Relaxed surfaces of GeLi (P4/mmm)

Miller indices refer to the conventional cell with roughly a = 2.7 Å, c = 4.2 Å. A slab's termination, or an adsorbate's site, needn't be the most stable one. Unless it was free, the lattice is the bulk crystal's, which may come from another functional.

A (101) slab (7 Ge and 7 Li atoms), relaxed in r2SCAN:
14
Lattice="2.7434 0 0 0 4.9455 0 0 0 27.7557" pbc="T T F"
Li 1.372 0.759 7.067
Ge 0 3.185 7.132
Ge 0 1.824 9.308
Li 1.372 4.292 9.37
Ge 0 0.325 11.631
Li 1.372 2.797 11.612
Li 1.372 1.331 13.878
Ge 0 3.804 13.878
Ge 0 2.336 16.125
Li 1.372 4.81 16.143
Ge 0 0.838 18.447
Li 1.372 3.315 18.385
Ge 0 4.422 20.624
Li 1.372 1.902 20.689

A (112) slab (11 Ge and 11 Li atoms), relaxed in r2SCAN:
22
Lattice="3.8798 0 0 0 5.6555 0 0 0 28.1743" pbc="T T F"
Li 0 0.658 6.816
Ge 0 3.505 7.015
Ge 1.94 2.188 7.843
Li 1.94 4.913 8.398
Li 0 3.167 9.75
Ge 0 0.313 9.958
Ge 1.94 4.766 11.183
Li 1.94 1.882 11.255
Li 0 0.477 12.685
Ge 0 3.287 12.708
Ge 1.94 1.995 14.087
Li 1.94 4.823 14.087
Ge 0 0.704 15.467
Li 0 3.514 15.49
Li 1.94 2.108 16.92
Ge 1.94 4.88 16.991
Ge 0 3.678 18.216
Li 0 0.824 18.424
Li 1.94 4.734 19.776
Ge 1.94 1.802 20.331
Ge 0 0.485 21.159
Li 0 3.333 21.358
